Relaxed structures from a DFT study of Hf(OiPr)4 adsorbed on amorphous SiO2 with 2.1 OSiMe3 and 2.1 OH per nm²

They can include metastable forms and reference structures, such as a clean host or a free molecule. Learned potentials proposed many of the starting structures, and made any amorphous part.

A slab (C21H64HfO64Si32), relaxed in r2SCAN+rVV10 with the first 34 atoms held:
182
Lattice="12.0481 0 0 -0.1842 12.0409 0 0 0 38" pbc="T T F"
H 6.495 8.504 5
H 1.397 2.37 5.221
H 5.891 4.253 5.189
H 11.44 11.547 5.236
O 0.269 11.591 5.618
O 0.771 2.226 5.933
O 8.161 3.645 6.092
H 10.633 4.226 6.212
Si 6.606 3.958 6.436
Si 6.571 8.685 6.449
Si 0.771 0.764 6.654
O 7.192 10.182 6.744
H 2.94 4.14 6.884
Si 9.444 3.98 7.027
O 5.941 2.668 7.147
O 7.549 7.546 7.092
O 5.076 8.57 7.086
O 2.237 0.405 7.21
O 6.488 5.182 7.481
O 9.145 0.083 7.704
O 11.695 0.874 7.784
O 9.067 5.368 7.81
O 3.884 10.753 7.875
O 9.703 2.679 7.951
Si 7.654 6.183 7.968
Si 7.948 10.878 8
Si 3.326 0.06 8.346
Si 10.2 1.178 8.301
Si 4.285 9.267 8.312
O 8.806 9.659 8.647
O 2.967 8.441 8.835
O 6.863 11.426 9.101
O 5.329 9.28 9.562
O 2.308 11.819 9.685
Si 3.006 4.288 8.326
O 3.016 5.886 8.427
O 4.474 1.163 8.663
Si 5.365 2.519 8.675
O 4.374 3.744 8.989
O 1.795 3.585 9.15
O 7.34 6.435 9.543
Si 2.855 7.007 9.546
O 6.512 2.645 9.836
O 10.317 1.083 9.908
O 1.402 6.762 10.224
Si 9.218 9.485 10.208
O 4.149 7.003 10.539
O 10.706 10.013 10.468
O 11.722 3.231 10.56
Si 1.289 3.293 10.666
O 9.013 7.981 10.728
Si 7.101 11.469 10.701
O 9.024 3.159 10.816
Si 10.435 2.336 10.943
Si 4.954 8.384 10.892
Si 7.58 2.439 11.049
Si 7.665 7.107 10.975
Si 2.022 0.279 11.145
O 7.887 0.859 11.076
O 8.218 10.387 11.1
O 1.971 1.913 11.222
O 0.341 11.8 11.383
O 6.401 8.01 11.496
O 1.673 4.563 11.628
Si 1.145 6.11 11.691
O 5.854 11.196 11.69
O 3.92 9.217 11.806
Si 11.431 10.583 11.795
O 7.939 6.101 12.195
O 11.677 6.169 12.264
O 0.226 9.32 12.339
O 2.775 11.604 12.268
O 10.707 1.8 12.435
O 7.114 2.764 12.577
O 1.948 7.156 12.654
H 3.976 5.02 12.75
Si 3.357 10.232 12.93
O 10.367 11.211 12.867
H 5.691 4.648 12.959
H 5.109 6.313 13.162
C 4.869 5.261 13.329
Si 1.154 8.422 13.324
Si 5.946 11.177 13.336
Si 10.268 0.669 13.498
H 8.031 10.388 13.491
O 6.166 0.656 13.834
O 8.695 0.888 13.777
Si 8.274 6.323 13.781
Si 11.273 6.484 13.835
Si 7.334 1.776 13.871
O 9.749 6.987 13.868
O 2.275 9.449 13.853
O 7.154 10.209 13.855
O 4.578 10.572 13.914
H 7.167 8.297 14.298
O 0.15 7.733 14.384
O 8.279 4.923 14.544
O 7.224 7.355 14.544
H 1.733 0.225 14.651
O 11.576 5.188 14.7
C 4.626 5.01 14.806
H 2.61 5.821 14.822
O 11.061 0.84 14.874
H 4.294 3.968 14.931
H 7.412 4.612 14.883
H 10.943 9.747 15.006
H 3.869 6.989 15.215
H 0.847 2.521 15.271
O 7.2 2.525 15.277
C 3.557 5.945 15.348
H 2.113 3.74 15.366
O 5.818 5.169 15.56
H 1.771 10.911 15.749
C 1.362 11.913 15.669
H 4.45 1.301 15.891
C 1.254 3.321 15.891
C 10.81 10.243 15.966
Si 11.589 11.93 16.043
H 3.253 9.524 16.088
Si -0.062 4.596 16.195
H 9.736 10.308 16.16
H 2.108 0.52 16.343
H 10.123 2.999 16.301
H 3.393 5.76 16.412
H 6.752 11.452 16.369
H 8.494 0.208 16.599
Si 6.697 1.894 16.749
H 11.241 9.588 16.728
C 4.839 1.82 16.77
H 4.413 2.825 16.798
H 1.622 2.88 16.821
H 1.376 6.54 16.786
Hf 6.386 6.666 16.763
O 5.534 8.422 16.776
H 4.282 10.792 16.755
C 7.452 0.193 16.931
C 10.446 3.854 16.901
H 9.639 4.59 16.891
C 3.679 9.917 17.009
C 0.571 5.986 17.267
O 8.255 6.701 17.291
H 10.065 7.606 17.328
H 11.827 6.697 17.504
H 8.22 9.316 17.589
C 11.452 0.611 17.727
H 4.489 1.284 17.657
C 4.521 8.858 17.678
H 2.868 10.232 17.67
H 10.387 0.721 17.94
H 11.927 1.583 17.854
H 10.594 3.514 17.929
H 3.87 8.001 17.912
C 9.218 7.438 18.009
H 7.268 11.935 17.983
C 7.322 2.955 18.136
H 7.005 3.995 18.056
H 8.409 2.931 18.207
H 0.95 5.591 18.215
O 5.53 6.068 18.376
C 8.674 8.794 18.433
H 11.688 11.976 18.478
H 3.336 4.627 18.559
H 9.47 9.422 18.84
H 5.808 10.193 18.77
H 10.077 5.669 18.916
C 5.132 9.361 18.974
H 6.918 2.562 19.075
H 4.665 3.661 19.216
C 9.683 6.639 19.217
H 7.911 8.666 19.204
C 4.02 4.521 19.404
H 5.694 8.569 19.471
C 4.858 5.78 19.57
H 4.349 9.705 19.655
H 4.182 6.621 19.792
H 10.46 7.177 19.764
H 8.837 6.472 19.888
H 3.432 4.326 20.304
H 6.558 4.838 20.499
C 5.86 5.652 20.707
H 6.433 6.575 20.816
H 5.353 5.447 21.652

A slab (C21H64HfO64Si32), relaxed in r2SCAN+rVV10 with the first 34 atoms held:
182
Lattice="12.0481 0 0 -0.1842 12.0409 0 0 0 38" pbc="T T F"
H 6.495 8.504 5
H 1.397 2.37 5.221
H 5.891 4.253 5.189
H 11.44 11.547 5.236
O 0.269 11.591 5.618
O 0.771 2.226 5.933
O 8.161 3.645 6.092
H 10.633 4.226 6.212
Si 6.606 3.958 6.436
Si 6.571 8.685 6.449
Si 0.771 0.764 6.654
O 7.192 10.182 6.744
H 2.94 4.14 6.884
Si 9.444 3.98 7.027
O 5.941 2.668 7.147
O 7.549 7.546 7.092
O 5.076 8.57 7.086
O 2.237 0.405 7.21
O 6.488 5.182 7.481
O 9.145 0.083 7.704
O 11.695 0.874 7.784
O 9.067 5.368 7.81
O 3.884 10.753 7.875
O 9.703 2.679 7.951
Si 7.654 6.183 7.968
Si 7.948 10.878 8
Si 3.326 0.06 8.346
Si 10.2 1.178 8.301
Si 4.285 9.267 8.312
O 8.806 9.659 8.647
O 2.967 8.441 8.835
O 6.863 11.426 9.101
O 5.329 9.28 9.562
O 2.308 11.819 9.685
Si 3.012 4.298 8.332
O 3.02 5.895 8.454
O 4.474 1.162 8.661
Si 5.365 2.515 8.668
O 4.381 3.744 8.989
O 1.802 3.611 9.167
O 7.321 6.434 9.531
Si 2.855 7.019 9.572
O 6.53 2.621 9.811
O 10.33 1.086 9.906
Si 9.204 9.47 10.209
O 1.415 6.788 10.278
O 10.689 10.01 10.457
O 11.733 3.244 10.565
O 4.144 7.023 10.572
Si 1.298 3.32 10.684
O 9.007 7.963 10.723
Si 7.104 11.478 10.699
O 9.044 3.161 10.793
Si 10.453 2.34 10.938
Si 4.966 8.395 10.909
Si 7.604 2.435 11.015
Si 7.664 7.077 10.969
Si 2.011 0.299 11.136
O 7.927 0.854 11.08
O 8.187 10.361 11.102
O 1.983 1.933 11.221
O 0.315 11.845 11.349
O 6.413 7.994 11.499
O 1.665 4.584 11.662
Si 1.149 6.136 11.746
O 5.847 11.262 11.693
O 3.957 9.244 11.844
Si 11.427 10.609 11.762
O 7.95 6.011 12.136
O 11.672 6.208 12.297
O 0.292 9.381 12.277
O 2.752 11.621 12.265
O 10.717 1.807 12.433
O 7.124 2.776 12.531
O 1.934 7.181 12.731
O 10.332 11.215 12.82
Si 3.355 10.269 12.942
Si 1.147 8.491 13.331
Si 5.946 11.229 13.337
H 7.977 10.286 13.36
Si 10.294 0.666 13.492
Si 8.257 6.31 13.724
Si 7.357 1.825 13.846
Si 11.213 6.605 13.834
O 9.684 7.096 13.793
O 7.138 10.241 13.836
O 6.208 0.696 13.873
O 8.746 0.985 13.865
O 2.274 9.506 13.884
O 4.566 10.657 13.928
H 7.001 8.147 14.152
O 7.093 7.215 14.389
O 0.061 7.888 14.36
O 8.49 4.967 14.553
H 4.282 3.8 14.695
H 7.857 4.25 14.711
O 11.187 0.731 14.817
O 11.51 5.365 14.787
O 7.178 2.74 15.155
H 5.265 5.154 15.28
H 10.506 9.696 15.337
H 1.855 3.599 15.52
H 0.371 2.645 15.569
C 4.774 4.222 15.575
H 4.706 7.88 15.86
H 9.051 10.552 15.866
H 1.255 10.951 15.852
H 4.607 1.008 16.02
C 0.953 3.398 16.103
C 10.101 10.359 16.105
Si 5.996 3.044 16.324
H 4.008 4.479 16.314
Si -0.03 4.958 16.31
H 3.831 10.169 16.331
Si 11.073 11.94 16.263
H 1.945 6.464 16.415
H 6.383 9.631 16.364
H 1.581 0.498 16.611
C 0.82 11.61 16.607
C 5.244 1.411 16.809
H 9.829 3.993 16.899
C 4.763 8.296 16.876
H 2.699 8.934 16.903
H 6.02 0.67 17.02
C 1.031 6.325 17
H 0.496 7.277 17.02
H 6.907 8.068 17.003
C 3.694 9.36 17.048
H 1.265 2.98 17.063
C 6.158 8.855 17.099
H 10.12 9.81 17.051
H 9.478 1.274 17.28
C 10.492 4.734 17.35
H 7.394 4.761 17.384
H 9.936 5.674 17.406
C 10.49 0.98 17.571
H 0.955 11.127 17.579
H 4.639 1.518 17.712
H 11.067 1.891 17.736
C 6.893 3.853 17.731
O 4.528 7.235 17.78
H 1.329 6.083 18.024
H 6.225 9.293 18.1
H 3.747 9.776 18.059
H 7.647 3.204 18.183
H 10.719 4.417 18.372
H 10.422 0.447 18.523
H 2.947 2.691 18.489
H 6.178 4.141 18.506
H 0.892 8.906 18.933
O 3.499 4.567 19.029
H 0.958 3.95 19.32
C 3.017 3.3 19.403
H 7.86 6.205 19.354
Hf 4.017 6.396 19.426
H 4.982 2.559 19.92
H 7.56 7.871 19.872
C 1.16 9.235 19.94
H 2.028 9.891 19.867
C 1.626 3.423 20.004
H -0.047 6.755 19.955
H 1.201 2.438 20.212
C 7.821 6.87 20.22
O 2.562 7.321 20.27
C 3.988 2.632 20.363
H 0.326 9.805 20.357
H 3.651 1.626 20.624
O 5.51 6.369 20.631
H 8.814 6.905 20.673
C 1.473 8.026 20.809
H 1.67 3.988 20.939
H 7.156 4.271 20.86
C 0.272 7.103 20.941
C 6.79 6.363 21.216
H 4.067 3.221 21.28
H 11.484 7.626 21.409
H 0.521 6.234 21.551
C 7.117 4.961 21.706
H 1.762 8.375 21.811
H 6.763 7.043 22.079
H 8.085 4.944 22.211
H 6.354 4.612 22.403

A slab (C21H64HfO64Si32), relaxed in r2SCAN+rVV10 with the first 34 atoms held:
182
Lattice="12.0481 0 0 -0.1842 12.0409 0 0 0 38" pbc="T T F"
H 6.495 8.504 5
H 1.397 2.37 5.221
H 5.891 4.253 5.189
H 11.44 11.547 5.236
O 0.269 11.591 5.618
O 0.771 2.226 5.933
O 8.161 3.645 6.092
H 10.633 4.226 6.212
Si 6.606 3.958 6.436
Si 6.571 8.685 6.449
Si 0.771 0.764 6.654
O 7.192 10.182 6.744
H 2.94 4.14 6.884
Si 9.444 3.98 7.027
O 5.941 2.668 7.147
O 7.549 7.546 7.092
O 5.076 8.57 7.086
O 2.237 0.405 7.21
O 6.488 5.182 7.481
O 9.145 0.083 7.704
O 11.695 0.874 7.784
O 9.067 5.368 7.81
O 3.884 10.753 7.875
O 9.703 2.679 7.951
Si 7.654 6.183 7.968
Si 7.948 10.878 8
Si 3.326 0.06 8.346
Si 10.2 1.178 8.301
Si 4.285 9.267 8.312
O 8.806 9.659 8.647
O 2.967 8.441 8.835
O 6.863 11.426 9.101
O 5.329 9.28 9.562
O 2.308 11.819 9.685
Si 3.021 4.295 8.326
O 3.051 5.893 8.43
O 4.474 1.16 8.66
Si 5.366 2.511 8.666
O 4.382 3.737 8.993
O 1.803 3.612 9.154
O 7.323 6.425 9.539
Si 2.866 7.01 9.549
O 6.531 2.62 9.804
O 10.32 1.086 9.908
O 1.411 6.762 10.217
Si 9.21 9.467 10.209
O 11.72 3.254 10.532
O 10.697 9.995 10.477
O 4.143 7.017 10.564
Si 1.286 3.313 10.663
O 9.007 7.955 10.717
Si 7.104 11.452 10.712
O 9.03 3.155 10.806
Si 10.448 2.347 10.93
Si 4.953 8.399 10.904
Si 7.588 2.426 11.018
Si 7.651 7.097 10.97
Si 2 0.289 11.134
O 7.894 0.846 11.102
O 8.206 10.36 11.089
O 1.955 1.924 11.212
O 0.319 11.808 11.351
O 6.399 8.011 11.493
O 1.659 4.576 11.642
Si 1.145 6.128 11.687
O 5.868 11.186 11.724
O 3.923 9.239 11.821
Si 11.405 10.602 11.796
O 7.911 6.067 12.183
O 11.663 6.21 12.224
O 2.74 11.621 12.271
O 10.745 1.833 12.425
O 0.213 9.354 12.364
O 7.085 2.791 12.524
O 1.938 7.176 12.659
O 10.344 11.261 12.846
Si 3.341 10.26 12.931
Si 1.142 8.445 13.331
Si 5.967 11.175 13.374
Si 10.288 0.71 13.49
Si 8.239 6.388 13.75
Si 7.326 1.83 13.832
Si 11.239 6.517 13.785
O 9.725 7.045 13.832
O 6.226 0.663 13.858
O 8.761 1.089 13.875
O 2.264 9.475 13.87
O 4.545 10.64 13.92
H 7.183 9.354 13.951
O 7.19 10.33 13.979
O 7.184 7.495 14.316
O 0.138 7.727 14.379
O 11.495 5.191 14.63
H 7.706 4.326 14.681
O 8.331 5.066 14.65
O 11.17 0.818 14.834
H 4.741 4.633 14.947
H 1.16 2.635 15.072
O 7.075 2.744 15.138
H 2.163 4.094 15.075
H 10.675 9.839 15.203
H 6.995 7.488 15.283
H 4.095 1.551 15.442
H 0.319 10.248 15.478
C 1.449 3.508 15.661
C 11.368 10.283 15.92
C 5.134 4.612 15.967
H 10.349 2.794 16.116
Si -0.021 4.571 16.063
H 5.859 5.424 16.065
H 3.704 10.129 16.063
Si 11.127 0.01 16.287
Si 5.933 2.974 16.344
C 4.694 1.585 16.353
H 8.493 11.729 16.403
H 5.186 0.616 16.464
H 1.754 8.604 16.539
H 8.759 9.092 16.487
H 1.965 3.16 16.559
H 4.301 4.813 16.647
H 9.177 6.546 16.598
C 10.564 3.657 16.746
H 9.698 4.315 16.682
H 2.318 10.994 16.727
H 11.383 9.645 16.806
H 1.346 0.781 16.907
C 3.079 10.245 16.947
C 9.422 0.196 17.021
H 1.486 6.332 16.961
O 6.667 7.542 17.031
H 9.14 1.247 17.095
H 11.843 6.804 17.132
H 4.013 1.712 17.201
C 0.487 5.96 17.2
C 2.443 8.923 17.329
C 0.379 0.731 17.411
O 3.451 7.92 17.429
C 8.469 9.043 17.538
C 8.791 6.539 17.619
H 7.751 9.841 17.73
H 0.131 1.735 17.753
H 10.678 3.326 17.78
H 7.867 3.418 17.814
H 8.268 5.597 17.782
C 7.849 7.699 17.835
H 3.694 10.614 17.772
C 6.864 3.011 17.959
H 9.198 11.806 18.025
H 0.496 5.619 18.24
H 9.357 9.214 18.152
H 0.497 0.094 18.292
H 9.636 6.593 18.309
Hf 5.133 7.651 18.306
H 6.974 2.007 18.376
C 1.693 9.014 18.648
H 0.897 9.759 18.587
H 6.354 3.639 18.695
H 3.952 3.654 18.823
H 2.712 4.917 18.87
H 7.555 7.684 18.909
H 1.251 8.052 18.91
H 6.602 11.506 19.035
H 4.877 11.782 19.317
O 5.075 6.024 19.353
O 5.387 9.168 19.442
H 2.383 9.317 19.442
C 3.391 4.318 19.482
C 5.816 11.499 19.794
H 2.797 3.703 20.162
C 4.329 5.232 20.253
H 7.833 9.739 20.412
C 5.713 10.121 20.427
H 6.243 0.21 20.548
H 2.842 6.732 20.673
H 5.044 4.618 20.819
C 7.003 9.718 21.123
C 3.573 6.129 21.221
H 4.897 10.128 21.164
H 6.919 8.71 21.532
H 4.262 6.802 21.735
H 7.232 10.405 21.939
H 3.039 5.541 21.97

A slab (C21H64HfO64Si32), relaxed in r2SCAN+rVV10 with the first 34 atoms held:
182
Lattice="12.0481 0 0 -0.1842 12.0409 0 0 0 38" pbc="T T F"
H 6.495 8.504 5
H 1.397 2.37 5.221
H 5.891 4.253 5.189
H 11.44 11.547 5.236
O 0.269 11.591 5.618
O 0.771 2.226 5.933
O 8.161 3.645 6.092
H 10.633 4.226 6.212
Si 6.606 3.958 6.436
Si 6.571 8.685 6.449
Si 0.771 0.764 6.654
O 7.192 10.182 6.744
H 2.94 4.14 6.884
Si 9.444 3.98 7.027
O 5.941 2.668 7.147
O 7.549 7.546 7.092
O 5.076 8.57 7.086
O 2.237 0.405 7.21
O 6.488 5.182 7.481
O 9.145 0.083 7.704
O 11.695 0.874 7.784
O 9.067 5.368 7.81
O 3.884 10.753 7.875
O 9.703 2.679 7.951
Si 7.654 6.183 7.968
Si 7.948 10.878 8
Si 3.326 0.06 8.346
Si 10.2 1.178 8.301
Si 4.285 9.267 8.312
O 8.806 9.659 8.647
O 2.967 8.441 8.835
O 6.863 11.426 9.101
O 5.329 9.28 9.562
O 2.308 11.819 9.685
Si 3.012 4.298 8.332
O 3.023 5.894 8.453
O 4.474 1.162 8.661
Si 5.365 2.515 8.669
O 4.381 3.743 8.99
O 1.802 3.613 9.168
O 7.32 6.433 9.531
Si 2.857 7.018 9.57
O 6.529 2.622 9.814
O 10.328 1.083 9.906
Si 9.203 9.468 10.209
O 1.416 6.787 10.274
O 10.69 10.004 10.454
O 11.731 3.24 10.565
O 4.144 7.023 10.572
Si 1.297 3.318 10.684
O 9.005 7.961 10.724
Si 7.104 11.477 10.7
O 9.044 3.16 10.796
Si 10.452 2.336 10.94
Si 4.966 8.396 10.909
Si 7.604 2.435 11.018
Si 7.662 7.075 10.97
Si 2.009 0.298 11.135
O 7.926 0.853 11.08
O 8.188 10.361 11.102
O 1.982 1.932 11.221
O 0.313 11.844 11.344
O 6.412 7.995 11.499
O 1.659 4.584 11.662
Si 1.145 6.136 11.741
O 5.847 11.262 11.695
O 3.956 9.244 11.844
Si 11.43 10.604 11.757
O 7.944 6.009 12.136
O 11.665 6.218 12.282
O 0.299 9.379 12.269
O 2.748 11.619 12.266
O 10.716 1.801 12.435
O 7.127 2.774 12.536
O 1.931 7.176 12.73
O 10.335 11.206 12.816
Si 3.353 10.267 12.943
Si 1.146 8.487 13.328
Si 5.943 11.229 13.338
H 7.973 10.285 13.364
Si 10.294 0.655 13.489
Si 8.25 6.311 13.724
Si 7.361 1.819 13.848
Si 11.206 6.607 13.821
O 9.677 7.098 13.789
O 7.133 10.24 13.839
O 6.205 0.697 13.876
O 8.744 0.969 13.858
O 2.273 9.5 13.884
O 4.563 10.658 13.929
H 6.996 8.15 14.151
O 7.086 7.218 14.386
O 0.054 7.887 14.353
O 8.483 4.971 14.558
H 7.855 4.25 14.714
O 11.183 0.717 14.816
H 4.262 3.658 14.767
O 11.503 5.359 14.763
O 7.198 2.729 15.162
H 5.19 5.061 15.329
H 10.484 9.686 15.335
H 1.828 3.566 15.378
H 0.355 2.607 15.526
C 4.748 4.109 15.637
H 4.744 7.82 15.9
H 9.038 10.553 15.871
H 1.246 10.908 15.851
C 0.965 3.367 16.017
H 4.73 0.897 16.109
C 10.088 10.351 16.106
Si 0 4.931 16.267
H 2.004 6.399 16.334
H 3.862 10.111 16.339
Si 11.073 11.924 16.262
Si 6.038 2.992 16.364
H 3.983 4.333 16.387
H 6.414 9.58 16.384
H 1.586 0.466 16.583
C 0.82 11.583 16.598
C 5.372 1.331 16.879
H 9.859 3.996 16.897
C 1.099 6.277 16.936
C 4.798 8.248 16.911
H 2.732 8.879 16.924
H 1.338 2.959 16.96
H 0.584 7.239 16.971
H 6.942 8.028 17.048
H 6.186 0.625 17.069
C 6.19 8.814 17.13
C 3.724 9.31 17.067
H 10.105 9.8 17.052
H 9.496 1.272 17.294
C 10.546 4.717 17.344
H 7.39 4.773 17.385
H 10.008 5.667 17.428
C 10.509 0.971 17.574
H 0.956 11.115 17.576
H 11.095 1.879 17.73
C 6.931 3.849 17.745
H 4.789 1.415 17.798
O 4.565 7.197 17.828
H 1.41 6.025 17.954
H 6.253 9.267 18.124
H 3.773 9.739 18.073
H 7.715 3.232 18.191
H 3.015 2.631 18.446
H 10.791 4.381 18.355
H 10.448 0.442 18.529
H 6.216 4.114 18.529
H 0.87 8.894 18.834
O 3.515 4.51 19.027
H 0.978 3.849 19.228
C 3.043 3.231 19.369
Hf 3.97 6.352 19.442
H 7.757 6.218 19.488
H 11.909 6.715 19.71
H 5.005 2.522 19.944
C 1.631 3.324 19.927
C 1.083 9.181 19.867
H 1.96 9.83 19.867
H 7.428 7.882 19.994
H 1.216 2.33 20.111
O 2.455 7.248 20.206
H 0.232 9.744 20.256
C 3.994 2.568 20.354
C 7.698 6.887 20.35
H 3.669 1.552 20.589
O 5.389 6.358 20.734
C 0.126 7.017 20.726
C 1.337 7.938 20.705
H 8.684 6.937 20.816
H 1.638 3.879 20.869
H 7.057 4.283 20.997
H 11.315 7.526 21.169
H 4.03 3.146 21.281
H 0.336 6.121 21.311
C 6.661 6.371 21.336
H 1.565 8.245 21.735
C 6.998 4.977 21.839
H 6.613 7.056 22.194
H 7.96 4.974 22.357
H 6.23 4.623 22.527

A slab (C21H64HfO64Si32), relaxed in r2SCAN+rVV10 with the first 34 atoms held:
182
Lattice="12.0481 0 0 -0.1842 12.0409 0 0 0 38" pbc="T T F"
H 6.495 8.504 5
H 1.397 2.37 5.221
H 5.891 4.253 5.189
H 11.44 11.547 5.236
O 0.269 11.591 5.618
O 0.771 2.226 5.933
O 8.161 3.645 6.092
H 10.633 4.226 6.212
Si 6.606 3.958 6.436
Si 6.571 8.685 6.449
Si 0.771 0.764 6.654
O 7.192 10.182 6.744
H 2.94 4.14 6.884
Si 9.444 3.98 7.027
O 5.941 2.668 7.147
O 7.549 7.546 7.092
O 5.076 8.57 7.086
O 2.237 0.405 7.21
O 6.488 5.182 7.481
O 9.145 0.083 7.704
O 11.695 0.874 7.784
O 9.067 5.368 7.81
O 3.884 10.753 7.875
O 9.703 2.679 7.951
Si 7.654 6.183 7.968
Si 7.948 10.878 8
Si 3.326 0.06 8.346
Si 10.2 1.178 8.301
Si 4.285 9.267 8.312
O 8.806 9.659 8.647
O 2.967 8.441 8.835
O 6.863 11.426 9.101
O 5.329 9.28 9.562
O 2.308 11.819 9.685
Si 3.009 4.296 8.327
O 3.023 5.893 8.441
O 4.472 1.163 8.662
Si 5.359 2.517 8.66
O 4.373 3.742 8.991
O 1.794 3.599 9.15
O 7.342 6.42 9.542
Si 2.841 7.013 9.559
O 6.545 2.645 9.769
O 10.338 1.095 9.911
O 1.383 6.742 10.234
Si 9.221 9.485 10.209
O 10.711 10.006 10.489
O 11.736 3.261 10.582
O 4.124 7.022 10.569
Si 1.306 3.312 10.671
O 9.022 7.973 10.717
Si 7.109 11.475 10.709
O 9.046 3.169 10.801
Si 10.456 2.347 10.947
Si 4.961 8.391 10.901
Si 7.592 2.458 10.989
Si 7.677 7.099 10.967
Si 2.024 0.287 11.143
O 7.892 0.876 11.079
O 8.211 10.379 11.085
O 1.97 1.922 11.217
O 0.353 11.791 11.406
O 6.408 7.987 11.483
O 1.718 4.578 11.634
Si 1.184 6.124 11.731
O 5.874 11.222 11.721
O 3.968 9.248 11.836
Si 11.393 10.614 11.825
O 7.988 6.08 12.179
O 2.804 11.641 12.256
O 10.723 1.832 12.449
O 11.756 6.085 12.427
O 7.046 2.861 12.466
O 0.148 9.359 12.46
O 1.938 7.268 12.605
O 10.296 11.285 12.823
Si 3.396 10.283 12.935
H 3.667 4.879 13.419
H 4.436 6.475 13.418
Si 1.186 8.494 13.36
Si 5.973 11.254 13.371
Si 10.198 0.71 13.502
Si 8.304 6.401 13.744
O 6.145 0.755 13.822
O 8.67 1.141 13.806
Si 7.256 1.916 13.783
Si 11.339 6.539 13.949
O 9.812 6.985 13.894
O 2.304 9.524 13.86
H 7.304 9.511 13.877
O 4.589 10.653 13.939
H 1.361 3.682 14.05
H 5.309 5.064 14.046
C 4.328 5.543 13.978
O 7.245 10.477 13.97
H 10.931 3.777 14.215
O 7.287 7.593 14.22
O 0.229 7.795 14.491
H 1.422 11.972 14.617
O 8.295 5.101 14.676
H 7.626 4.398 14.758
O 10.969 0.786 14.901
H 0.752 2.282 14.947
H 10.567 9.77 14.858
C 0.86 3.364 14.965
O 7.002 2.835 15.089
C 11.549 4.017 15.088
O 11.77 5.462 15.077
H 7.158 7.64 15.175
O 2.462 6.342 15.275
C 3.764 5.824 15.364
H 4.676 7.753 15.656
C 1.226 11.772 15.673
H 1.486 3.652 15.812
H 4.465 0.998 15.891
H 4.059 2.717 15.918
H 3.727 4.865 15.912
C 10.566 10.168 15.872
H 1.683 10.815 15.914
Si 11.447 11.791 16.029
C 4.667 6.773 16.144
H 5.69 6.388 16.193
H 9.52 10.318 16.158
H 1.924 0.504 16.251
H 7.246 0.013 16.45
C 4.609 1.93 16.441
H 10.515 2.648 16.364
C 10.799 3.698 16.358
H 9.898 4.309 16.412
H 10.99 9.403 16.525
Si 6.414 2.35 16.598
H 3.617 10.159 16.616
Hf 1.097 6.764 16.688
H 8.254 6.461 16.791
H 8.395 8.239 16.789
C 7.411 0.867 17.113
H 8.477 1.105 17.089
H 11.426 3.91 17.227
H 4.302 6.909 17.165
O 11.245 7.138 17.241
H 4.158 1.813 17.43
H 6.087 4.652 17.449
C 8.395 7.344 17.42
O 1.926 8.326 17.434
C 6.69 3.788 17.736
H 7.738 4.098 17.746
C 3.633 9.995 17.694
C 11.362 0.409 17.75
H 11.777 1.407 17.89
H 1.65 2.682 17.895
O 1.564 5.341 17.893
H 4.434 9.286 17.917
H 10.309 0.429 18.038
H 7.158 0.554 18.129
H 7.55 7.41 18.111
H 1.527 10.219 18.051
H 3.371 4.431 18.175
C 2.3 9.448 18.189
H 3.864 10.943 18.187
Si 10.04 7.24 18.32
H 11.689 11.783 18.452
C 2.405 4.543 18.692
H 6.414 3.521 18.759
H 10.138 9.688 18.783
C 1.785 3.167 18.863
H 9.878 4.819 18.898
H 0.808 3.255 19.346
C 10.041 5.747 19.45
C 10.21 8.776 19.38
H 2.42 2.528 19.481
C 2.362 9.099 19.668
H 3.098 6.204 19.876
H 3.185 8.407 19.856
H 11.171 8.795 19.9
C 2.646 5.224 20.027
H 11.006 5.658 19.958
H 1.433 8.627 19.991
H 9.424 8.816 20.14
H 9.265 5.823 20.216
H 2.526 9.997 20.268
H 1.699 5.359 20.554
H 3.312 4.626 20.653
